Relaxed surfaces of Zr10C9 (C2/c)

Miller indices refer to the conventional cell with roughly a = 16.3 Å, b = 6.7 Å, c = 11.1 Å, beta = 119.5°. A slab's termination, or an adsorbate's site, needn't be the most stable one. Unless it was free, the lattice is the bulk crystal's, which may come from another functional.

A (42-3) slab (90 C and 100 Zr atoms), relaxed in r2SCAN:
190
Lattice="10.5441 0 0 -0.0215 21.0943 0 0 0 24.6404" pbc="T T F"
Zr 3.712 0.515 7.532
Zr 8.944 16.382 7.544
C 8.945 0.571 7.598
C 5.805 1.6 7.641
C 2.621 2.652 7.607
C 6.832 4.812 7.582
C 3.645 5.819 7.604
C 0.548 6.892 7.605
C 1.559 10.055 7.607
C 8.922 11.103 7.642
C 5.781 12.138 7.611
C 9.983 14.291 7.646
C 3.668 16.381 7.623
C 4.701 19.573 7.649
C 1.573 20.633 7.649
Zr 0.591 1.48 7.695
Zr 7.798 2.577 7.665
Zr 4.725 3.673 7.721
Zr 1.68 4.815 7.666
Zr 8.918 5.932 7.681
Zr 5.813 6.749 7.664
Zr 2.513 7.92 7.695
C 7.896 7.907 7.662
Zr 10.023 9.043 7.704
Zr 6.942 10.161 7.677
Zr 3.625 11.231 7.699
Zr 0.484 12.183 7.699
C 2.632 13.192 7.71
Zr 7.894 13.269 7.746
Zr 4.733 14.314 7.702
C 6.844 15.342 7.667
Zr 1.549 15.353 7.737
C 0.48 17.41 7.667
Zr 5.783 17.419 7.727
Zr 2.625 18.475 7.721
C 7.901 18.466 7.654
Zr 9.972 19.502 7.717
Zr 6.823 20.559 7.719
C 0.539 1.592 9.911
C 7.876 2.644 9.908
C 4.723 3.677 9.925
C 1.575 4.745 9.925
C 8.951 5.825 9.902
C 5.783 6.884 9.908
C 2.62 7.943 9.906
Zr 7.873 7.957 9.888
C 9.994 9.001 9.946
C 6.836 10.056 9.93
C 3.667 11.125 9.932
Zr 2.628 13.22 9.94
C 10.004 19.532 9.948
Zr 8.965 0.571 9.966
Zr 5.846 1.646 9.981
Zr 2.585 2.733 9.951
Zr 9.987 3.71 10
Zr 6.854 4.779 9.98
Zr 3.684 5.857 9.957
Zr 0.487 6.895 9.972
Zr 4.739 8.992 10.029
Zr 1.585 10.059 9.975
Zr 8.941 11.095 10.005
C 0.501 12.2 9.961
Zr 5.765 12.16 9.983
C 7.896 13.263 9.957
Zr 10.042 14.191 10.009
C 4.741 14.293 9.967
C 1.538 15.34 9.967
Zr 6.77 15.294 9.997
Zr 3.665 16.363 10.023
Zr 0.567 17.469 9.992
C 5.781 17.451 9.955
C 2.595 18.497 9.953
Zr 7.863 18.534 9.991
Zr 4.735 19.454 9.985
Zr 1.486 20.553 10.003
C 6.816 20.574 9.964
Zr 1.586 4.771 12.213
Zr 6.812 20.602 12.231
C 8.945 0.557 12.32
Zr 0.541 1.607 12.304
C 5.784 1.604 12.318
Zr 7.887 2.636 12.307
C 2.616 2.675 12.307
Zr 4.71 3.705 12.293
C 9.997 3.75 12.28
C 6.848 4.813 12.295
Zr 8.999 5.732 12.302
C 3.69 5.841 12.303
Zr 5.704 6.835 12.296
C 0.487 6.887 12.307
Zr 2.609 7.918 12.312
C 4.734 9.01 12.288
Zr 10.076 9.034 12.297
C 1.546 10.056 12.31
Zr 6.807 10.136 12.317
Zr 3.694 11.022 12.323
C 8.955 11.102 12.33
Zr 0.425 12.123 12.344
Zr 7.892 13.239 12.329
Zr 4.797 14.322 12.344
C 10.014 14.27 12.334
C 6.811 15.316 12.337
Zr 1.502 15.425 12.338
C 3.653 16.345 12.345
Zr 5.791 17.452 12.347
Zr 2.614 18.522 12.333
C 7.885 18.482 12.333
C 4.717 19.554 12.322
Zr 9.96 19.551 12.337
C 1.556 20.601 12.32
Zr 3.689 0.555 12.41
C 5.767 12.147 12.352
Zr 8.915 16.386 12.427
C 0.504 17.407 12.361
Zr 9.016 0.605 14.637
Zr 2.638 2.624 14.649
Zr 9.934 3.688 14.648
Zr 6.836 4.794 14.617
Zr 3.731 5.864 14.644
Zr 0.459 6.967 14.631
Zr 1.56 10.063 14.636
Zr 5.762 12.166 14.612
Zr 0.514 17.447 14.641
C 3.685 0.584 14.676
C 0.497 1.626 14.692
Zr 5.766 1.703 14.656
C 7.906 2.66 14.687
C 4.72 3.707 14.685
C 8.963 5.818 14.673
C 5.76 6.865 14.673
C 2.605 7.895 14.683
Zr 7.873 7.937 14.7
Zr 4.736 8.998 14.657
C 10 8.958 14.68
C 6.834 10.033 14.708
C 3.665 11.102 14.71
Zr 8.916 11.098 14.665
C 0.507 12.157 14.694
C 7.881 13.214 14.734
C 4.718 14.274 14.733
Zr 10.014 14.263 14.668
C 1.55 15.333 14.738
Zr 6.817 15.3 14.683
Zr 3.647 16.379 14.66
C 8.926 16.413 14.716
C 5.778 17.481 14.715
Zr 7.916 18.425 14.689
C 2.625 18.514 14.732
Zr 4.655 19.511 14.659
C 9.962 19.565 14.73
Zr 1.536 20.587 14.674
Zr 2.628 13.201 14.753
Zr 3.679 0.598 16.922
Zr 0.529 1.655 16.923
Zr 7.876 2.683 16.919
Zr 4.718 3.739 16.913
Zr 8.952 5.805 16.903
Zr 5.768 6.844 16.939
Zr 2.607 7.889 16.894
C 7.869 7.966 16.931
Zr 10.017 8.974 16.941
Zr 6.876 9.927 16.941
Zr 0.478 12.115 16.936
Zr 7.988 13.237 16.945
Zr 5.776 17.485 16.92
Zr 9.91 19.678 16.945
C 8.928 0.525 16.992
C 5.8 1.585 16.992
C 2.6 2.692 16.987
C 10.021 3.748 16.973
C 6.833 4.777 17.018
C 3.657 5.816 16.973
C 0.518 6.867 16.994
C 4.72 9.02 17.029
C 1.58 10.054 16.998
Zr 3.559 10.997 16.963
C 8.942 11.102 17.034
C 2.605 13.251 16.978
C 9.953 14.266 17.035
Zr 4.688 14.409 16.976
Zr 1.583 15.226 16.96
C 6.856 15.339 17.036
Zr 8.821 16.342 16.975
C 7.88 18.506 17.034
Zr 2.703 18.58 16.975
C 4.696 19.557 17
C 1.556 20.587 17.043
Zr 1.557 4.775 17.096
C 3.669 16.346 17.058
Zr 6.789 20.643 17.108

A (201) slab (54 C and 60 Zr atoms), relaxed in r2SCAN:
114
Lattice="6.6823 0 0 3.3412 16.6589 0 0 0 26.9571" pbc="T T F"
Zr 4.161 10.884 7.505
C 2.502 2.514 7.607
C 5.853 2.547 7.61
C 5.869 5.84 7.568
Zr 7.438 7.592 7.645
C 5.839 9.145 7.628
C 2.529 9.165 7.592
C 2.527 12.468 7.613
C 5.824 12.485 7.642
C 5.855 15.829 7.591
Zr 0.857 0.809 7.687
Zr 4.157 0.805 7.68
Zr 4.258 4.081 7.676
Zr 7.449 4.082 7.679
Zr 4.241 7.616 7.693
Zr 7.53 10.868 7.722
Zr 4.187 14.15 7.706
Zr 7.503 14.174 7.661
C 9.176 15.826 7.691
C 0.831 0.823 9.926
C 4.183 0.824 9.933
Zr 2.517 2.517 9.936
C 4.173 4.186 9.887
C 7.52 4.181 9.93
Zr 5.841 5.828 9.931
C 4.177 7.54 9.897
C 7.521 7.541 9.893
C 7.52 10.842 9.917
C 4.171 14.138 9.934
C 7.52 14.134 9.938
Zr 9.189 15.846 9.885
Zr 5.842 2.471 9.988
Zr 2.521 5.826 10.006
Zr 2.451 9.111 9.954
Zr 5.897 9.135 9.991
Zr 5.898 12.547 9.957
Zr 9.138 12.575 9.982
Zr 5.843 15.844 9.997
Zr 7.51 4.194 12.21
Zr 0.898 0.919 12.317
Zr 4.115 0.892 12.293
C 2.499 2.474 12.296
C 5.853 2.484 12.294
Zr 4.189 4.189 12.313
C 2.5 5.83 12.257
C 5.862 5.825 12.285
Zr 4.172 7.526 12.274
Zr 7.517 7.486 12.305
C 2.518 9.189 12.276
C 5.845 9.186 12.315
Zr 7.531 10.821 12.301
C 5.841 12.538 12.296
C 9.188 12.531 12.293
Zr 4.237 14.091 12.322
Zr 7.459 14.111 12.338
C 5.847 15.832 12.297
Zr 4.165 10.824 12.394
Zr 5.784 2.43 14.64
Zr 2.565 5.898 14.619
Zr 5.786 5.917 14.635
Zr 5.859 9.184 14.563
C 4.179 10.823 14.642
Zr 5.834 15.819 14.644
C 0.829 0.866 14.663
C 4.184 0.875 14.661
Zr 2.567 2.458 14.664
C 4.176 4.176 14.66
C 4.183 7.471 14.661
C 7.517 7.478 14.664
Zr 2.492 9.187 14.657
C 7.506 10.819 14.681
Zr 5.852 12.483 14.683
Zr 9.189 12.522 14.652
C 4.162 14.184 14.672
C 7.523 14.179 14.7
Zr 9.196 15.815 14.747
Zr 4.165 0.833 17.022
Zr 0.84 0.879 16.969
C 2.499 2.526 17.024
C 5.852 2.527 17.031
Zr 4.181 4.164 16.96
C 2.503 5.875 17.019
C 5.853 5.87 17.023
Zr 7.568 7.433 16.975
Zr 4.126 7.461 17
C 2.504 9.166 17.04
Zr 4.126 10.874 16.967
Zr 7.573 10.897 17.003
Zr 4.183 14.18 17.026
Zr 7.502 14.182 16.951
C 9.186 15.828 17.027
Zr 0.834 4.162 17.072
C 2.503 12.468 17.064
C 5.847 12.468 17.06
C 5.851 15.823 17.07
Zr 2.494 9.14 19.236
C 0.829 0.803 19.348
Zr 2.526 2.544 19.277
Zr 5.825 2.541 19.27
C 0.848 4.182 19.266
Zr 2.521 5.834 19.296
Zr 5.837 5.858 19.252
C 4.2 7.524 19.315
C 7.497 7.541 19.344
C 4.184 10.864 19.329
Zr 2.585 12.416 19.312
Zr 5.783 12.393 19.264
Zr 5.765 15.927 19.281
Zr 9.257 15.927 19.278
C 4.18 0.835 19.351
C 4.168 4.18 19.366
C 7.494 10.844 19.365
C 4.155 14.168 19.389
Zr 5.862 9.124 19.452

A (11-1) slab (36 C and 40 Zr atoms), relaxed in r2SCAN:
76
Lattice="8.8178 0 0 -1.2532 10.4694 0 0 0 26.5951" pbc="T T F"
Zr 7.456 0.532 7.515
C 6.374 2.322 7.836
Zr 5.254 4.128 8.11
C 4.615 9.776 8.097
Zr 4.595 1.099 8.508
C 3.446 3.103 8.614
Zr 2.758 8.421 8.69
C 1.55 10.232 8.933
Zr 2.118 5.013 9.043
C 0.954 7.022 9.179
Zr 1.582 1.78 9.275
C 8.456 0.493 9.476
C 0.411 3.802 9.558
Zr -0.296 8.965 9.593
Zr 7.903 5.778 9.841
Zr 7.23 2.477 10.012
C 6.667 7.669 10.116
C 5.978 4.447 10.158
Zr 5.337 9.616 10.172
C 5.333 1.164 10.632
Zr 4.784 6.426 10.658
C 3.477 8.368 10.806
Zr 4.071 3.165 10.942
C 2.807 5.114 11.161
Zr 2.217 10.343 11.221
C 2.152 1.842 11.448
Zr 1.603 7.081 11.472
Zr 0.912 3.831 11.7
C 0.261 9.076 11.733
Zr 0.389 0.635 12.035
C -0.346 5.811 12.014
C 7.858 2.506 12.31
Zr 7.28 7.71 12.311
Zr 6.626 4.492 12.602
Zr 5.927 1.308 12.842
C 5.316 6.477 12.851
C 4.707 3.205 13.145
Zr 4.004 8.415 13.187
Zr 3.529 5.217 13.408
C 2.827 10.427 13.45
C 2.217 7.155 13.745
Zr 2.859 1.854 13.753
Zr 0.907 9.14 13.993
C 0.928 0.656 14.285
Zr 0.253 5.921 14.284
Zr 8.398 2.528 14.561
C 7.879 7.821 14.582
C 7.272 4.556 14.862
Zr 6.622 9.801 14.895
C 6.634 1.321 15.147
Zr 5.93 6.551 15.123
Zr 5.317 3.289 15.374
C 4.726 8.517 15.435
Zr 3.462 10.467 15.653
C 4.056 5.264 15.789
Zr 2.749 7.205 15.937
C 3.454 1.998 15.963
Zr 2.196 4.016 16.423
C 1.555 9.185 16.437
C 0.867 5.963 16.479
Zr 1.557 0.686 16.583
Zr -0.37 7.854 16.754
Zr 7.829 4.667 17.002
C 7.122 9.83 17.037
C 0.33 2.669 17.119
Zr 7.204 1.383 17.32
C 6.58 6.61 17.416
Zr 5.415 8.618 17.552
C 5.983 3.399 17.662
Zr 4.776 5.211 17.905
C 5.341 0.059 17.982
Zr 4.191 2.064 18.087
C 2.918 3.856 18.498
Zr 2.279 9.504 18.485
C 2.412 0.841 18.759
Zr 1.33 2.63 19.08
